Relaxed structures from a DFT study of a vacancy of As next to a vacancy of In in InGaAs2 (P-4m2)

They can include metastable forms and reference structures, such as a clean host or a free molecule. Learned potentials proposed many of the starting structures, and made any amorphous part.

A periodic cell (As127Ga64In63, charge +1, net moment 1 μB), relaxed in r2SCAN:
254
Lattice="-16.6121 0 11.8449 16.6121 0 11.8449 0 16.6121 -11.8449" pbc="T T T"
As 0.007 14.535 -10.244
Ga -2.072 14.546 -8.872
Ga 2.068 14.593 -8.875
In -4.141 12.459 -5.914
In 0.014 12.459 -5.921
In 3.808 12.459 -5.594
As 0.001 6.221 -4.316
As 4.206 10.309 -4.256
As -4.15 10.381 -4.319
As 0.014 10.381 -4.322
As -4.15 14.537 -4.319
As 0.014 14.537 -4.322
As -8.3 14.55 -4.333
As 4.206 14.609 -4.256
Ga -2.079 6.228 -2.953
Ga 2.08 6.23 -2.96
Ga -6.231 10.385 -2.958
Ga -2.075 10.384 -2.957
Ga -6.231 14.533 -2.958
Ga -2.075 14.534 -2.957
Ga 2.068 10.366 -2.927
Ga 6.364 14.494 -2.941
Ga 2.069 14.552 -2.927
As -2.076 8.308 -1.596
As 2.077 8.295 -1.578
As -6.231 12.459 -1.585
As -2.074 12.459 -1.6
As 2.082 12.459 -1.588
As -2.076 16.61 -1.596
As 6.246 16.589 -1.595
As 10.371 16.577 -1.614
As 6.218 12.459 -1.543
In -4.159 4.153 0.005
In -0.005 4.161 -0.001
In 4.16 4.173 -0.009
In -4.151 8.315 0.014
In -0.01 8.311 0.015
In 4.168 8.323 0.004
In 8.319 8.311 0.008
In -8.351 12.459 -0.036
In -4.143 12.459 0.009
In -0.004 12.459 0.007
In 4.144 12.459 0.037
In 8.323 12.459 0.017
In 12.468 12.459 0.022
In -4.151 16.603 0.014
In -0.009 16.607 0.015
In 4.168 16.595 0.004
In 8.319 16.607 0.008
In 12.445 16.601 -0.009
As -4.158 2.071 1.595
As -0.006 2.08 1.595
As 4.16 2.088 1.595
As -8.297 6.222 1.592
As -4.157 6.234 1.603
As -0.004 6.23 1.605
As 4.158 6.239 1.599
As 8.31 6.231 1.604
As -12.471 10.387 1.572
As -8.253 10.389 1.586
As -4.162 10.391 1.606
As -0.006 10.387 1.608
As 4.149 10.38 1.623
As 8.312 10.382 1.615
As 12.468 10.378 1.614
As -12.471 14.532 1.572
As -8.253 14.529 1.586
As -4.162 14.527 1.606
As -0.006 14.531 1.608
As 4.149 14.538 1.623
As 8.312 14.536 1.615
As 12.468 14.54 1.614
Ga -10.358 9.875 2.635
Ga -10.358 15.043 2.635
Ga 2.073 2.104 2.945
Ga 6.244 2.153 2.95
Ga -6.227 2.086 2.967
Ga -2.083 2.083 2.961
Ga -2.082 6.241 2.97
Ga 2.076 6.24 2.959
Ga -6.228 6.254 2.976
Ga 6.234 6.25 2.961
Ga -2.089 10.401 2.968
Ga 2.067 10.384 2.973
Ga 6.235 10.385 2.972
Ga 10.388 10.378 2.973
Ga 14.541 10.371 2.972
Ga -2.089 14.517 2.968
Ga 2.067 14.534 2.973
Ga 6.235 14.533 2.972
Ga 10.388 14.54 2.973
Ga -6.179 10.506 3.067
Ga -6.179 14.412 3.067
As -2.077 0.008 4.331
As 2.062 0.031 4.326
As -6.225 4.171 4.326
As -2.081 4.158 4.324
As 2.076 4.162 4.324
As 6.234 4.185 4.339
As -6.225 8.349 4.318
As -2.088 8.317 4.327
As 2.066 8.306 4.329
As 6.23 8.311 4.334
As 10.387 8.296 4.33
As -14.478 12.459 4.281
As -2.165 12.459 4.348
As 2.04 12.459 4.336
As 6.223 12.459 4.334
As 10.395 12.459 4.333
As 14.555 12.459 4.324
As -6.225 16.569 4.318
As -2.088 16.601 4.327
As 6.23 16.607 4.334
As -10.343 8.215 4.375
As -6.623 12.459 4.483
In -4.369 12.459 5.831
In -8.301 0.032 5.924
In -4.156 0.006 5.931
In -0.014 0.01 5.937
In 4.133 0.015 5.907
In 4.148 4.149 5.926
In 8.319 4.079 5.929
In -12.464 4.157 5.926
In -8.293 4.227 5.929
In -4.152 4.169 5.93
In -0.005 4.157 5.922
In -12.479 8.29 5.906
In -4.16 8.338 5.938
In -0.014 8.31 5.925
In 4.144 8.298 5.918
In 8.311 8.274 5.924
In 12.456 8.299 5.931
In 16.598 8.296 5.937
In -0.063 12.459 5.916
In 4.131 12.459 5.915
In 8.308 12.459 5.922
In -4.16 16.58 5.938
In -0.014 16.608 5.925
In -8.239 8.531 5.98
In -8.239 16.387 5.98
As -8.301 10.739 7.438
As -8.301 14.179 7.438
As 8.312 1.964 7.501
As -12.462 2.081 7.522
As -8.302 2.124 7.515
As -4.151 2.086 7.523
As 0.001 2.085 7.529
As 4.163 2.071 7.527
As 12.458 2.059 7.522
As -12.45 6.234 7.527
As -4.154 6.246 7.523
As -0.007 6.231 7.523
As 4.15 6.225 7.522
As 8.31 6.182 7.515
As 12.461 6.22 7.523
As -8.3 6.342 7.501
As -4.182 10.425 7.512
As -0.016 10.387 7.523
As 4.141 10.378 7.511
As 8.312 10.368 7.512
As -4.182 14.493 7.513
As -0.016 14.531 7.523
As 4.141 14.54 7.511
Ga 6.226 10.357 8.85
Ga 6.226 14.561 8.85
Ga 6.251 2.041 8.881
Ga 10.38 2.042 8.882
Ga -14.541 2.087 8.878
Ga -10.379 2.104 8.873
Ga -6.228 2.098 8.881
Ga -2.079 2.078 8.892
Ga 2.08 2.076 8.885
Ga 14.528 2.073 8.889
Ga -2.084 6.233 8.889
Ga 2.071 6.219 8.878
Ga 6.233 6.202 8.873
Ga 10.384 6.207 8.881
Ga -10.361 6.264 8.881
Ga -6.232 6.264 8.882
Ga -10.248 10.424 8.904
Ga -6.283 10.43 8.851
Ga -2.106 10.395 8.869
Ga 2.066 10.384 8.872
Ga -6.284 14.488 8.851
Ga -2.106 14.523 8.869
Ga 2.066 14.534 8.872
As -10.376 0.015 10.23
As -6.212 0.009 10.235
As 2.076 4.15 10.249
As 6.238 4.129 10.237
As 10.384 4.131 10.239
As -14.536 4.156 10.249
As -10.374 4.177 10.237
As -6.228 4.175 10.239
As -10.366 8.329 10.25
As -6.242 8.341 10.231
As -2.089 8.317 10.241
As 2.056 8.305 10.236
As 6.236 8.291 10.23
As 10.4 8.297 10.235
As 2.072 12.459 10.247
As 6.232 12.459 10.183
As -2.088 16.601 10.241
As 2.077 0.011 10.267
As -2.082 4.154 10.251
As 14.53 4.152 10.251
As -6.21 12.459 10.279
As -2.08 12.459 10.252
In -12.468 0.041 11.802
In -8.29 0.022 11.817
In 16.596 0.004 11.842
In -0.005 4.145 11.844
In 4.16 4.133 11.836
In 8.313 4.139 11.838
In -8.299 4.166 11.838
In -4.159 4.153 11.85
In -4.167 8.317 11.836
In -0.017 8.302 11.842
In 4.144 8.264 11.803
In 8.322 8.283 11.817
In -0.006 12.459 11.842
In 4.186 12.459 11.784
As -8.298 2.084 13.437
As -4.157 2.071 13.448
As -0.004 2.076 13.449
As 4.158 2.067 13.444
As 8.31 2.074 13.449
As -4.158 6.234 13.44
As -0.006 6.226 13.439
As 4.16 6.218 13.44
As 0.007 10.383 13.446
Ga -6.228 2.052 14.821
Ga -2.082 2.065 14.815
Ga 2.076 2.066 14.804
Ga 6.234 2.055 14.806
Ga -6.227 6.22 14.812
Ga -2.083 6.223 14.806
Ga 2.073 6.202 14.79
Ga 6.244 6.153 14.795
Ga 2.068 10.325 14.814
As 2.066 0 16.174
As 10.387 0.01 16.175
As -10.343 0.091 16.219
As -6.225 4.135 16.171
As -2.081 4.148 16.169
As 2.076 4.144 16.169
As 6.235 4.12 16.184
As -2.077 8.298 16.176
As 2.062 8.275 16.171
In 4.144 0.008 17.763
In -4.152 4.137 17.775
In -0.005 4.149 17.766
As -0.007 2.075 19.368
As 2.056 0.001 22.081

A periodic cell (As127Ga64In63, charge +1, net moment 1 μB), relaxed in HSE06:
254
Lattice="-16.6389 0 11.8529 16.6389 0 11.8529 0 16.6389 -11.8529" pbc="T T T"
As 0 14.938 -10.416
As -2.074 16.579 -7.503
As 2.075 16.579 -7.503
In 0 12.468 -5.932
In -4.182 16.619 -5.894
In 4.183 16.619 -5.894
As 0 6.233 -4.341
As -4.158 10.397 -4.333
As 0 10.395 -4.327
As 4.159 10.397 -4.333
As -4.17 14.54 -4.316
As 4.17 14.54 -4.316
As -8.343 14.557 -4.322
As 0 14.559 -4.342
As 8.343 14.557 -4.322
Ga -2.079 10.397 -2.967
Ga 2.079 10.396 -2.966
Ga -6.263 14.556 -2.958
Ga -2.078 14.559 -2.964
Ga 2.078 14.559 -2.964
Ga 6.263 14.556 -2.957
As -2.081 8.304 -1.596
As 2.081 8.304 -1.596
As -6.25 12.475 -1.595
As -2.082 12.474 -1.597
As 2.082 12.474 -1.597
As 6.25 12.475 -1.595
As -10.52 16.631 -1.572
As -6.289 16.633 -1.586
As -2.095 16.631 -1.584
As 2.095 16.631 -1.584
As 6.289 16.633 -1.586
As 10.52 16.631 -1.572
In 0 4.529 -0.342
In -12.714 16.569 -0.051
In 12.714 16.569 -0.052
In -4.174 4.179 0.018
In 4.175 4.179 0.018
In -8.323 8.323 0.003
In -4.17 8.332 -0.014
In 0 8.312 0
In 4.17 8.332 -0.014
In 8.324 8.323 0.003
In -8.336 12.477 -0.005
In -4.167 12.48 -0.007
In 0 12.468 -0.008
In 4.167 12.48 -0.007
In 8.336 12.477 -0.005
In -8.397 16.624 -0.006
In -4.193 16.632 -0.001
In 0 16.636 0.001
In 4.193 16.632 -0.001
In 8.398 16.624 -0.006
As -8.328 6.238 1.596
As 0 6.188 1.638
As 8.328 6.238 1.596
As -4.191 6.252 1.594
As 4.192 6.252 1.594
As -12.49 10.409 1.594
As -8.324 10.402 1.596
As -4.168 10.398 1.589
As 0 10.382 1.597
As 4.168 10.398 1.589
As 8.325 10.402 1.596
As 12.491 10.409 1.593
As 0 14.547 1.587
As -12.526 14.55 1.603
As -8.339 14.554 1.594
As -4.171 14.553 1.59
As 4.171 14.553 1.59
As 8.339 14.554 1.594
As 12.526 14.55 1.603
Ga -14.685 14.499 2.861
Ga 14.686 14.499 2.86
Ga -10.425 14.557 2.95
Ga 10.426 14.557 2.949
Ga -6.268 6.241 2.982
Ga -2.138 6.247 2.955
Ga 2.138 6.247 2.955
Ga 6.268 6.241 2.982
Ga -10.411 10.403 2.956
Ga -6.246 10.404 2.965
Ga -2.091 10.393 2.953
Ga 2.092 10.393 2.953
Ga 6.247 10.404 2.965
Ga 10.411 10.404 2.956
Ga -6.251 14.555 2.959
Ga -2.085 14.552 2.951
Ga 2.085 14.552 2.951
Ga 6.251 14.555 2.959
Ga -2.594 2.053 3.303
Ga 2.595 2.053 3.303
As -6.25 4.149 4.337
As 6.251 4.149 4.337
As -10.399 8.322 4.327
As -6.243 8.323 4.337
As -2.079 8.31 4.33
As 2.079 8.31 4.33
As 6.243 8.323 4.337
As 10.399 8.322 4.327
As -14.567 12.484 4.329
As -10.404 12.483 4.329
As -6.234 12.482 4.336
As -2.085 12.468 4.317
As 2.085 12.469 4.317
As 6.235 12.482 4.336
As 10.404 12.483 4.329
As 14.567 12.484 4.329
As -10.393 16.629 4.34
As -6.238 16.633 4.328
As -2.082 16.631 4.315
As 2.082 16.631 4.315
As 6.238 16.633 4.328
As 10.394 16.629 4.34
As -2.077 4.174 4.364
As 2.078 4.174 4.364
In -8.339 4.15 5.938
In 8.339 4.15 5.938
In -12.482 8.328 5.912
In -8.327 8.323 5.929
In -4.164 8.333 5.931
In 0 8.321 5.93
In 4.164 8.333 5.931
In 8.328 8.323 5.93
In 12.482 8.328 5.912
In -12.486 12.476 5.916
In -8.319 12.484 5.923
In -4.149 12.491 5.936
In 0 12.464 5.902
In 4.149 12.491 5.936
In 8.319 12.484 5.923
In 12.487 12.476 5.916
In -8.306 16.63 5.934
In -4.155 16.624 5.92
In 0 16.619 5.906
In 4.155 16.624 5.92
In 8.307 16.63 5.934
In 0 0.043 5.967
In 0 4.125 5.992
In -4.202 4.169 5.974
In 4.203 4.169 5.974
As -12.504 2.061 7.52
As -8.345 2.069 7.533
As -4.176 2.071 7.54
As 4.176 2.071 7.54
As 8.346 2.069 7.533
As 12.505 2.061 7.52
As -12.466 6.238 7.5
As -8.323 6.238 7.521
As 0 6.242 7.524
As 8.323 6.238 7.521
As 12.467 6.238 7.5
As -4.162 6.259 7.535
As 4.162 6.259 7.535
As -8.318 10.403 7.519
As -4.149 10.409 7.527
As 0 10.4 7.516
As 4.149 10.409 7.527
As 8.318 10.403 7.519
As 0 14.536 7.482
As -4.123 14.569 7.538
As 4.123 14.569 7.538
As 0 2.075 7.587
Ga -10.437 2.055 8.895
Ga -6.269 2.074 8.903
Ga -2.106 2.082 8.926
Ga 2.106 2.082 8.926
Ga 6.269 2.074 8.903
Ga 10.437 2.055 8.895
Ga -14.54 6.247 8.853
Ga -10.4 6.235 8.89
Ga -6.251 6.244 8.898
Ga -2.079 6.249 8.904
Ga 2.08 6.249 8.904
Ga 6.251 6.244 8.899
Ga 10.4 6.235 8.89
Ga 14.541 6.248 8.853
Ga -10.396 10.4 8.883
Ga -6.235 10.405 8.886
Ga -2.067 10.426 8.905
Ga 2.068 10.426 8.905
Ga 6.236 10.405 8.886
Ga 10.397 10.4 8.883
Ga -6.203 14.56 8.892
Ga -2.028 14.603 8.916
Ga 2.029 14.603 8.916
Ga 6.203 14.56 8.892
As -14.485 4.108 10.189
As 14.486 4.108 10.189
As -10.405 4.148 10.255
As 10.405 4.148 10.255
As -6.245 4.161 10.259
As -2.084 4.169 10.269
As 2.085 4.169 10.269
As 6.245 4.161 10.259
As -10.391 8.317 10.252
As -6.239 8.325 10.258
As -2.075 8.334 10.258
As 2.075 8.334 10.258
As 6.239 8.325 10.258
As 10.391 8.317 10.252
As -6.223 12.479 10.258
As -2.037 12.504 10.268
As 2.037 12.504 10.268
As 6.223 12.479 10.258
As -1.712 16.629 10.331
As 1.712 16.63 10.331
In -4.128 12.484 11.838
In 4.129 12.484 11.838
In -8.324 4.162 11.852
In -4.168 4.166 11.859
In 0 4.179 11.862
In 4.169 4.166 11.859
In 8.324 4.162 11.852
In -4.156 8.332 11.852
In 4.157 8.332 11.852
In 0 8.378 11.861
In 0 12.682 11.947
As -12.392 2.039 13.399
As 12.392 2.039 13.399
As -8.289 2.073 13.434
As -4.156 2.078 13.439
As 0 2.084 13.438
As 4.156 2.077 13.439
As 8.289 2.073 13.434
As -4.16 6.249 13.444
As 4.161 6.249 13.444
As 0 6.272 13.438
As 0 10.48 13.428
Ga -10.324 2.063 14.828
Ga -6.22 2.073 14.818
Ga -2.077 2.072 14.806
Ga 2.078 2.072 14.806
Ga 6.22 2.073 14.818
Ga 10.325 2.063 14.828
Ga -6.23 6.239 14.82
Ga -2.079 6.248 14.806
Ga 2.079 6.248 14.806
Ga 6.23 6.238 14.82
Ga -2.061 10.408 14.812
Ga 2.062 10.408 14.812
As -6.231 4.153 16.185
As -2.083 4.162 16.161
As 2.083 4.162 16.161
As 6.231 4.153 16.185
As -2.076 8.322 16.177
As 2.076 8.322 16.177
In 0 4.17 17.74
In -4.143 4.143 17.776
In 4.143 4.143 17.776
In 0 8.323 17.773
As 0 2.091 19.313
Ga -2.033 1.949 20.718
Ga 2.033 1.949 20.718

A periodic cell (As127Ga64In63), relaxed in HSE06:
254
Lattice="-16.6389 0 11.8529 16.6389 0 11.8529 0 16.6389 -11.8529" pbc="T T T"
As -0.001 14.945 -10.432
As -2.078 16.583 -7.52
As 2.077 16.583 -7.52
In -0.001 12.47 -5.951
In -4.182 16.621 -5.908
In 4.181 16.621 -5.908
As -0.001 14.562 -4.357
As -0.001 6.226 -4.334
As -4.157 10.4 -4.336
As -0.001 10.4 -4.336
As 4.156 10.4 -4.336
As -4.162 14.541 -4.327
As 4.161 14.541 -4.327
As -8.325 14.553 -4.332
As 8.324 14.553 -4.332
Ga -2.077 10.399 -2.969
Ga 2.076 10.399 -2.969
Ga -6.25 14.557 -2.965
Ga -2.073 14.561 -2.972
Ga 2.072 14.561 -2.972
Ga 6.249 14.557 -2.965
As -2.081 8.307 -1.598
As 2.079 8.307 -1.598
As -6.245 12.477 -1.596
As -2.08 12.478 -1.6
As 2.078 12.478 -1.6
As 6.244 12.477 -1.596
As -10.438 16.632 -1.587
As -6.255 16.634 -1.593
As -2.085 16.633 -1.589
As 2.084 16.633 -1.589
As 6.254 16.634 -1.593
As 10.437 16.631 -1.587
In 0 4.516 -0.354
In -12.643 16.565 -0.133
In 12.642 16.565 -0.133
In -4.174 4.175 0.02
In 4.173 4.174 0.02
In -8.324 8.324 0
In -4.167 8.337 -0.013
In -0.001 8.315 0.001
In 4.166 8.337 -0.013
In 8.323 8.324 0
In -8.335 12.479 -0.01
In -4.163 12.485 -0.006
In -0.001 12.474 -0.005
In 4.162 12.485 -0.006
In 8.334 12.479 -0.01
In -8.352 16.625 -0.008
In -4.173 16.633 0.001
In -0.001 16.637 0.005
In 4.172 16.633 0.001
In 8.351 16.625 -0.008
As -8.329 6.24 1.593
As -0.001 6.185 1.628
As 8.328 6.24 1.593
As -4.193 6.255 1.591
As 4.192 6.255 1.591
As -12.49 10.408 1.59
As -8.324 10.403 1.593
As -4.164 10.403 1.593
As -0.001 10.387 1.599
As 4.163 10.403 1.593
As 8.323 10.403 1.593
As 12.489 10.407 1.59
As -12.505 14.572 1.585
As -8.331 14.554 1.593
As -4.164 14.556 1.595
As -0.001 14.55 1.594
As 4.163 14.556 1.595
As 8.329 14.553 1.593
As 12.503 14.572 1.585
Ga -14.674 14.508 2.83
Ga 14.673 14.507 2.83
Ga -2.136 6.25 2.949
Ga 2.135 6.25 2.949
Ga -10.427 14.554 2.94
Ga 10.426 14.554 2.94
Ga -6.267 6.245 2.978
Ga 6.266 6.245 2.978
Ga -10.413 10.401 2.953
Ga -6.247 10.408 2.964
Ga -2.088 10.404 2.964
Ga 2.087 10.404 2.964
Ga 6.246 10.408 2.963
Ga 10.411 10.401 2.953
Ga -6.249 14.555 2.959
Ga -2.083 14.557 2.965
Ga 2.082 14.557 2.965
Ga 6.248 14.555 2.959
Ga -2.614 2.047 3.274
Ga 2.613 2.047 3.274
As -6.253 4.154 4.331
As -2.081 4.168 4.345
As 2.08 4.168 4.345
As 6.251 4.154 4.331
As -10.4 8.321 4.326
As -6.244 8.326 4.336
As -2.078 8.313 4.33
As 2.077 8.313 4.33
As 6.243 8.326 4.336
As 10.399 8.321 4.326
As -14.564 12.49 4.312
As -10.403 12.48 4.323
As -6.233 12.482 4.337
As -2.077 12.476 4.335
As 2.076 12.476 4.335
As 6.232 12.482 4.336
As 10.402 12.48 4.323
As 14.563 12.49 4.312
As -10.391 16.63 4.331
As -6.238 16.634 4.327
As -2.078 16.632 4.334
As 2.076 16.632 4.334
As 6.237 16.634 4.327
As 10.39 16.63 4.331
In -0.001 0.047 5.947
In -8.336 4.155 5.933
In 8.335 4.155 5.933
In -12.484 8.326 5.913
In -8.328 8.324 5.93
In -4.163 8.337 5.93
In -0.001 8.333 5.934
In 4.162 8.337 5.93
In 8.327 8.324 5.93
In 12.483 8.326 5.913
In -12.49 12.475 5.905
In -8.323 12.481 5.918
In -4.153 12.5 5.942
In -0.001 12.506 5.945
In 4.151 12.5 5.942
In 8.322 12.481 5.918
In 12.489 12.475 5.905
In -8.311 16.631 5.929
In -4.163 16.625 5.929
In 0 16.622 5.943
In 4.162 16.625 5.929
In 8.31 16.631 5.929
In -0.001 4.125 5.972
In -4.199 4.17 5.962
In 4.198 4.17 5.962
As -12.492 2.065 7.523
As -8.328 2.074 7.523
As -4.167 2.073 7.53
As 4.166 2.073 7.53
As 8.327 2.074 7.524
As 12.491 2.065 7.524
As -12.468 6.239 7.503
As -8.323 6.239 7.521
As -0.001 6.241 7.514
As 8.322 6.239 7.521
As 12.467 6.239 7.503
As -4.161 6.258 7.53
As 4.159 6.258 7.53
As -8.319 10.403 7.519
As -4.149 10.411 7.528
As -0.001 10.409 7.522
As 4.148 10.411 7.528
As 8.317 10.403 7.519
As -4.135 14.569 7.544
As 0 14.561 7.546
As 4.134 14.569 7.543
As -0.001 2.078 7.573
Ga -10.416 2.054 8.883
Ga -6.255 2.076 8.896
Ga -2.101 2.083 8.918
Ga 2.1 2.083 8.918
Ga 6.254 2.076 8.896
Ga 10.415 2.054 8.883
Ga -14.541 6.237 8.863
Ga -10.402 6.234 8.892
Ga -6.249 6.244 8.896
Ga -2.078 6.25 8.9
Ga 2.076 6.25 8.9
Ga 6.247 6.244 8.896
Ga 10.4 6.234 8.892
Ga 14.54 6.237 8.863
Ga -10.4 10.403 8.882
Ga -6.235 10.408 8.888
Ga -2.07 10.44 8.912
Ga 2.068 10.44 8.912
Ga 6.234 10.408 8.888
Ga 10.399 10.403 8.882
Ga -6.225 14.564 8.88
Ga 6.224 14.564 8.88
Ga -2.065 14.678 8.97
Ga 2.064 14.677 8.969
As -14.479 4.095 10.186
As 14.478 4.095 10.186
As -10.404 4.147 10.252
As 10.402 4.147 10.252
As -6.24 4.16 10.257
As -2.082 4.169 10.267
As 2.081 4.169 10.267
As 6.239 4.16 10.257
As -10.394 8.319 10.251
As -6.237 8.324 10.257
As -2.074 8.335 10.255
As 2.073 8.335 10.255
As 6.235 8.324 10.257
As 10.393 8.32 10.252
As -6.226 12.483 10.255
As -2.048 12.521 10.263
As 2.047 12.521 10.263
As 6.225 12.483 10.255
As -1.735 16.635 10.446
As 1.734 16.635 10.445
In -8.323 4.162 11.848
In 8.322 4.162 11.848
In -4.13 12.492 11.842
In 4.129 12.492 11.842
In -4.165 4.164 11.861
In -0.001 4.176 11.865
In 4.163 4.164 11.861
In -4.153 8.328 11.853
In 4.152 8.328 11.853
In -0.001 8.377 11.862
In 0 12.69 11.928
As -12.366 2.022 13.379
As 12.365 2.022 13.379
As -8.28 2.075 13.433
As -4.149 2.077 13.444
As -0.001 2.083 13.446
As 4.148 2.077 13.444
As 8.279 2.075 13.433
As -4.156 6.246 13.448
As 4.155 6.246 13.448
As -0.001 6.27 13.441
As -0.001 10.485 13.421
Ga -10.323 2.067 14.819
Ga -6.218 2.075 14.819
Ga -2.076 2.069 14.82
Ga 2.074 2.069 14.82
Ga 6.216 2.075 14.819
Ga 10.322 2.067 14.819
Ga -6.231 6.237 14.819
Ga -2.075 6.239 14.817
Ga 2.074 6.239 14.817
Ga 6.229 6.237 14.819
Ga -2.061 10.407 14.807
Ga 2.06 10.407 14.807
As -6.23 4.156 16.185
As -2.075 4.156 16.179
As 2.073 4.156 16.179
As 6.229 4.156 16.185
As -2.075 8.322 16.177
As 2.073 8.322 16.177
In -4.147 4.138 17.782
In -0.001 4.13 17.784
In 4.146 4.138 17.781
In -0.001 8.314 17.778
As 0 2.068 19.379
Ga -2.074 1.876 20.767
Ga 2.073 1.876 20.766
